Relaxed structures from a DFT study of cyclo[C(CH2CH3)(SiH)CHCHCHCH] adsorbed on Si-terminated IrSi(011) (axes b < a < c)

They can include metastable forms and reference structures, such as a clean host or a free molecule. Learned potentials proposed many of the starting structures, and made any amorphous part.

A slab (C7H10Ir48Si49), relaxed in rev-vdW-DF2 with the first 48 atoms held:
114
Lattice="13.176 0 0 -5.5698 11.9409 0 0 0 27.5" pbc="T T F"
Si 6.923 2.416 6
Si -0.296 2.818 6
Si 2.237 5.401 6
Si 8.194 5.803 6
Si -2.449 8.386 6
Si 3.507 8.788 6
Si 6.04 11.371 6
Si -1.179 11.774 6
Ir 0.398 0.6 6.788
Ir 4.62 2.107 6.788
Ir 8.888 3.585 6.788
Ir -0.066 5.092 6.788
Ir 4.201 6.571 6.788
Ir 8.423 8.078 6.788
Ir -0.485 9.556 6.788
Ir 3.737 11.063 6.788
Ir 6.696 0.194 7.05
Ir 10.963 1.672 7.05
Ir 2.009 3.179 7.05
Ir 6.277 4.657 7.05
Ir -2.677 6.164 7.05
Ir 1.59 7.643 7.05
Ir 5.812 9.15 7.05
Ir -3.096 10.628 7.05
Si 2.703 0.961 7.837
Si 8.66 1.364 7.837
Si 11.193 3.947 7.837
Si 3.973 4.349 7.837
Si 6.506 6.932 7.837
Si -0.713 7.334 7.837
Si 1.82 9.917 7.837
Si 7.777 10.319 7.837
Si 12.434 0.724 8.916
Si 5.215 1.126 8.916
Si 7.747 3.709 8.916
Si 0.528 4.111 8.916
Si 3.061 6.694 8.916
Si 9.018 7.096 8.916
Si -1.625 9.68 8.916
Si 4.331 10.082 8.916
Ir 10.131 0.415 9.704
Ir 1.222 1.894 9.704
Ir 5.444 3.401 9.704
Ir 9.712 4.879 9.704
Ir 0.758 6.386 9.704
Ir 5.025 7.864 9.704
Ir -3.929 9.371 9.704
Ir 0.339 10.849 9.704
Ir 7.525 1.502 9.916
Ir -1.376 2.977 9.911
Ir 2.835 4.486 9.917
Ir 7.117 5.959 9.915
Ir -1.849 7.478 9.907
Ir 2.423 8.968 9.938
Ir 6.644 10.461 9.891
Ir -2.261 11.926 9.911
Si 3.509 2.267 10.741
Si 9.504 2.653 10.735
Si -1.174 5.261 10.731
Si 4.82 5.63 10.728
Si 7.381 8.226 10.698
Si 0.122 8.619 10.748
Si -4.547 11.591 10.74
Si 2.631 11.222 10.757
Si 5.207 11.456 11.812
Si 0.102 2.132 11.877
Si 6.117 2.454 11.881
Si 8.572 5.092 11.872
Si 1.425 5.455 11.88
Si 3.845 8.067 11.862
Si -3.322 8.45 11.927
Si -0.798 11.061 11.89
Ir 5.895 9.204 12.404
Ir 6.244 4.794 12.548
Ir 6.876 0.219 12.57
Ir 10.964 1.843 12.58
Ir 2.15 3.232 12.603
Ir -2.543 6.23 12.554
Ir 1.579 7.81 12.601
Ir -3.128 10.776 12.601
Ir 4.191 1.303 12.785
Ir 8.35 2.863 12.791
Ir -0.505 4.31 12.792
Ir 3.652 5.836 12.753
Ir 7.925 7.23 12.793
Ir -1.042 8.83 12.802
Ir 7.43 11.812 12.761
Ir 3.349 10.272 13.064
Si 9.093 0.66 13.437
Si 1.829 1.009 13.411
Si 4.402 3.595 13.418
Si 10.333 4.03 13.41
Si -0.303 6.594 13.411
Si 0.954 9.971 13.462
Si 5.586 7.013 13.553
Si 8.113 9.612 13.561
Si 5.332 10.026 14.534
H 5.807 11.382 15.019
H 9.402 7.403 15.236
C 8.336 7.626 15.179
H 7.506 5.597 15.339
C 7.336 6.673 15.286
C 5.983 7.315 15.414
C 7.788 9.025 15.377
C 6.259 8.81 15.743
H 5.297 6.812 16.108
H 8.317 9.608 16.146
H 3.943 9.825 17.027
C 6.006 9.143 17.221
H 4.087 8.105 17.438
H 6.403 10.154 17.422
C 4.531 9.097 17.614
H 6.591 8.449 17.853
H 4.394 9.34 18.677

A slab (C7H10Ir48Si49), relaxed in rev-vdW-DF2 with the first 48 atoms held:
114
Lattice="13.176 0 0 -5.5698 11.9409 0 0 0 27.5" pbc="T T F"
Si 6.923 2.416 6
Si -0.296 2.818 6
Si 2.237 5.401 6
Si 8.194 5.803 6
Si -2.449 8.386 6
Si 3.507 8.788 6
Si 6.04 11.371 6
Si -1.179 11.774 6
Ir 0.398 0.6 6.788
Ir 4.62 2.107 6.788
Ir 8.888 3.585 6.788
Ir -0.066 5.092 6.788
Ir 4.201 6.571 6.788
Ir 8.423 8.078 6.788
Ir -0.485 9.556 6.788
Ir 3.737 11.063 6.788
Ir 6.696 0.194 7.05
Ir 10.963 1.672 7.05
Ir 2.009 3.179 7.05
Ir 6.277 4.657 7.05
Ir -2.677 6.164 7.05
Ir 1.59 7.643 7.05
Ir 5.812 9.15 7.05
Ir -3.096 10.628 7.05
Si 2.703 0.961 7.837
Si 8.66 1.364 7.837
Si 11.193 3.947 7.837
Si 3.973 4.349 7.837
Si 6.506 6.932 7.837
Si -0.713 7.334 7.837
Si 1.82 9.917 7.837
Si 7.777 10.319 7.837
Si 12.434 0.724 8.916
Si 5.215 1.126 8.916
Si 7.747 3.709 8.916
Si 0.528 4.111 8.916
Si 3.061 6.694 8.916
Si 9.018 7.096 8.916
Si -1.625 9.68 8.916
Si 4.331 10.082 8.916
Ir 10.131 0.415 9.704
Ir 1.222 1.894 9.704
Ir 5.444 3.401 9.704
Ir 9.712 4.879 9.704
Ir 0.758 6.386 9.704
Ir 5.025 7.864 9.704
Ir -3.929 9.371 9.704
Ir 0.339 10.849 9.704
Ir 7.518 1.481 9.916
Ir -1.373 2.98 9.917
Ir 7.123 5.96 9.898
Ir -1.857 7.464 9.905
Ir 2.419 8.941 9.93
Ir -2.258 11.936 9.911
Ir 2.858 4.503 9.963
Ir 6.638 10.456 9.95
Si 9.496 2.649 10.715
Si -1.192 5.252 10.725
Si 4.856 5.654 10.671
Si 7.305 8.241 10.731
Si 0.104 8.642 10.694
Si -4.534 11.606 10.708
Si 3.496 2.264 10.767
Si 2.655 11.187 10.818
Si 1.385 5.38 11.83
Si 0.107 2.102 11.882
Si 6.102 2.442 11.873
Si 8.545 5.098 11.871
Si 3.926 8.066 11.864
Si -3.25 8.424 11.863
Si -0.775 11.069 11.867
Si 5.208 11.411 11.869
Ir 6.213 4.799 12.516
Ir 6.846 0.239 12.608
Ir 10.952 1.814 12.555
Ir -2.577 6.221 12.562
Ir 1.608 7.724 12.587
Ir -3.071 10.762 12.558
Ir 2.124 3.204 12.659
Ir 5.9 9.227 12.66
Ir 7.471 11.77 12.733
Ir 4.185 1.299 12.814
Ir 8.333 2.86 12.765
Ir -0.539 4.289 12.789
Ir 3.591 5.742 12.773
Ir 7.93 7.272 12.769
Ir -0.995 8.796 12.782
Ir 3.31 10.26 13.108
Si 9.06 0.675 13.387
Si 1.822 0.99 13.413
Si 10.302 4.011 13.398
Si -0.344 6.566 13.395
Si 8.249 9.537 13.359
Si 0.937 9.977 13.421
Si 4.402 3.574 13.46
Si 5.616 6.928 13.589
Si 2.537 6.805 14.581
C 5.647 9.22 14.823
C 4.511 10.137 15.054
C 5.184 7.807 15.242
H 6.566 9.552 15.323
C 3.356 9.411 15.385
H 4.701 11.17 15.353
H 1.619 6.019 15.483
C 3.671 7.945 15.637
H 2.5 9.868 15.888
H 5.769 7.426 16.095
H 3.244 5.47 17.043
C 3.448 7.649 17.145
H 4.892 6.021 17.406
H 2.386 7.834 17.389
C 3.827 6.233 17.581
H 4.033 8.383 17.73
H 3.637 6.1 18.655

A slab (C7H10Ir48Si49), relaxed in rev-vdW-DF2 with the first 48 atoms held:
114
Lattice="13.176 0 0 -5.5698 11.9409 0 0 0 27.5" pbc="T T F"
Si 6.923 2.416 6
Si -0.296 2.818 6
Si 2.237 5.401 6
Si 8.194 5.803 6
Si -2.449 8.386 6
Si 3.507 8.788 6
Si 6.04 11.371 6
Si -1.179 11.774 6
Ir 0.398 0.6 6.788
Ir 4.62 2.107 6.788
Ir 8.888 3.585 6.788
Ir -0.066 5.092 6.788
Ir 4.201 6.571 6.788
Ir 8.423 8.078 6.788
Ir -0.485 9.556 6.788
Ir 3.737 11.063 6.788
Ir 6.696 0.194 7.05
Ir 10.963 1.672 7.05
Ir 2.009 3.179 7.05
Ir 6.277 4.657 7.05
Ir -2.677 6.164 7.05
Ir 1.59 7.643 7.05
Ir 5.812 9.15 7.05
Ir -3.096 10.628 7.05
Si 2.703 0.961 7.837
Si 8.66 1.364 7.837
Si 11.193 3.947 7.837
Si 3.973 4.349 7.837
Si 6.506 6.932 7.837
Si -0.713 7.334 7.837
Si 1.82 9.917 7.837
Si 7.777 10.319 7.837
Si 12.434 0.724 8.916
Si 5.215 1.126 8.916
Si 7.747 3.709 8.916
Si 0.528 4.111 8.916
Si 3.061 6.694 8.916
Si 9.018 7.096 8.916
Si -1.625 9.68 8.916
Si 4.331 10.082 8.916
Ir 10.131 0.415 9.704
Ir 1.222 1.894 9.704
Ir 5.444 3.401 9.704
Ir 9.712 4.879 9.704
Ir 0.758 6.386 9.704
Ir 5.025 7.864 9.704
Ir -3.929 9.371 9.704
Ir 0.339 10.849 9.704
Ir 3.306 0.011 9.937
Ir 7.528 1.506 9.89
Ir -1.378 2.97 9.911
Ir 2.838 4.487 9.916
Ir 7.113 5.962 9.91
Ir -1.852 7.471 9.917
Ir 2.431 8.945 9.916
Ir 6.64 10.463 9.907
Si 9.512 2.636 10.74
Si -1.177 5.253 10.741
Si 4.818 5.638 10.735
Si 7.316 8.246 10.732
Si 0.134 8.615 10.728
Si 2.695 11.213 10.698
Si -4.565 11.605 10.748
Si 3.514 2.264 10.76
Si 6.089 2.501 11.812
Si 0.086 2.106 11.89
Si 8.592 5.117 11.877
Si 1.431 5.439 11.881
Si 3.886 8.076 11.872
Si -3.262 8.44 11.88
Si -0.843 11.055 11.861
Si 5.167 11.434 11.927
Ir 6.778 0.249 12.401
Ir 1.557 7.779 12.55
Ir 10.931 1.819 12.601
Ir 2.19 3.205 12.57
Ir 6.278 4.829 12.579
Ir -2.536 6.218 12.603
Ir 5.947 9.215 12.555
Ir -3.108 10.796 12.599
Ir 8.312 2.856 12.762
Ir -0.496 4.288 12.785
Ir 3.663 5.848 12.792
Ir 7.985 7.295 12.792
Ir -1.034 8.822 12.752
Ir 3.238 10.213 12.794
Ir 7.448 11.816 12.802
Ir 4.233 1.319 13.072
Si 4.407 3.646 13.439
Si 10.319 3.994 13.411
Si -0.285 6.581 13.418
Si 5.647 7.015 13.411
Si 8.186 9.58 13.412
Si 1.839 1.016 13.462
Si 8.994 0.656 13.559
Si 0.898 10.002 13.55
Si 6.22 1.069 14.535
H 6.707 2.425 15.008
H 4.714 10.384 15.234
C 3.648 10.61 15.17
H 2.817 8.581 15.333
C 2.646 9.657 15.276
C 8.673 0.069 15.373
C 1.295 10.302 15.411
C 1.575 11.794 15.744
H 9.209 0.654 16.136
H 0.605 9.802 16.105
C 6.873 0.182 17.224
H 5.793 0.046 17.416
H 7.082 1.255 17.387
H 1.884 10.218 18.131
H 3.185 11.427 18.102
C 2.101 11.292 18.231
H 1.851 11.587 19.26

A slab (C7H10Ir48Si49), relaxed in rev-vdW-DF2 with the first 48 atoms held:
114
Lattice="13.176 0 0 -5.5698 11.9409 0 0 0 27.5" pbc="T T F"
Si 6.923 2.416 6
Si -0.296 2.818 6
Si 2.237 5.401 6
Si 8.194 5.803 6
Si -2.449 8.386 6
Si 3.507 8.788 6
Si 6.04 11.371 6
Si -1.179 11.774 6
Ir 0.398 0.6 6.788
Ir 4.62 2.107 6.788
Ir 8.888 3.585 6.788
Ir -0.066 5.092 6.788
Ir 4.201 6.571 6.788
Ir 8.423 8.078 6.788
Ir -0.485 9.556 6.788
Ir 3.737 11.063 6.788
Ir 6.696 0.194 7.05
Ir 10.963 1.672 7.05
Ir 2.009 3.179 7.05
Ir 6.277 4.657 7.05
Ir -2.677 6.164 7.05
Ir 1.59 7.643 7.05
Ir 5.812 9.15 7.05
Ir -3.096 10.628 7.05
Si 2.703 0.961 7.837
Si 8.66 1.364 7.837
Si 11.193 3.947 7.837
Si 3.973 4.349 7.837
Si 6.506 6.932 7.837
Si -0.713 7.334 7.837
Si 1.82 9.917 7.837
Si 7.777 10.319 7.837
Si 12.434 0.724 8.916
Si 5.215 1.126 8.916
Si 7.747 3.709 8.916
Si 0.528 4.111 8.916
Si 3.061 6.694 8.916
Si 9.018 7.096 8.916
Si -1.625 9.68 8.916
Si 4.331 10.082 8.916
Ir 10.131 0.415 9.704
Ir 1.222 1.894 9.704
Ir 5.444 3.401 9.704
Ir 9.712 4.879 9.704
Ir 0.758 6.386 9.704
Ir 5.025 7.864 9.704
Ir -3.929 9.371 9.704
Ir 0.339 10.849 9.704
Ir 7.522 1.493 9.932
Ir -1.382 2.966 9.914
Ir 2.835 4.494 9.902
Ir 7.11 5.955 9.916
Ir 2.428 8.933 9.895
Ir 6.643 10.46 9.91
Ir 3.32 0.017 9.962
Ir -1.832 7.505 9.974
Si 3.512 2.296 10.687
Si 9.51 2.642 10.733
Si -1.183 5.253 10.73
Si 4.818 5.634 10.733
Si 7.307 8.238 10.717
Si 0.163 8.629 10.733
Si 2.644 11.211 10.686
Si -4.553 11.594 10.752
Si 6.105 2.455 11.842
Si 0.07 2.082 11.871
Si 8.561 5.075 11.885
Si 1.424 5.414 11.866
Si 3.859 8.057 11.866
Si -3.311 8.404 11.877
Si -0.805 10.976 11.891
Si 5.225 11.422 11.867
Ir 2.159 3.185 12.519
Ir 1.546 7.777 12.536
Ir 5.906 9.196 12.534
Ir 6.764 0.237 12.629
Ir 10.948 1.805 12.601
Ir 6.25 4.777 12.59
Ir -2.572 6.174 12.585
Ir -3.141 10.755 12.599
Ir 3.258 10.256 12.74
Ir 8.336 2.82 12.766
Ir -0.513 4.266 12.765
Ir 3.646 5.816 12.777
Ir 7.938 7.261 12.775
Ir -1.126 8.742 12.806
Ir 7.446 11.795 12.805
Ir 4.15 1.242 12.88
Si 9.083 0.572 13.401
Si 1.805 1.011 13.44
Si 4.369 3.584 13.39
Si 10.305 3.984 13.418
Si -0.282 6.531 13.385
Si 5.612 6.985 13.406
Si 8.131 9.545 13.387
Si 1.008 9.91 13.575
Si 5.715 0.807 14.647
C -0.988 9.129 15.037
C 0.289 9.924 15.335
H -1 8.089 15.39
H 6.162 1.998 15.452
H -3.122 9.591 15.578
C -2.091 9.941 15.551
C -0.172 11.293 15.913
H 0.962 9.396 16.029
C -1.65 11.121 16.051
H -2.29 11.885 16.504
H 1.62 11.783 17.039
C 0.536 11.685 17.233
H 5.762 0.747 17.537
H 0.656 9.692 18.141
C 0.298 10.703 18.382
H -0.773 10.627 18.622
H 0.828 11.035 19.287
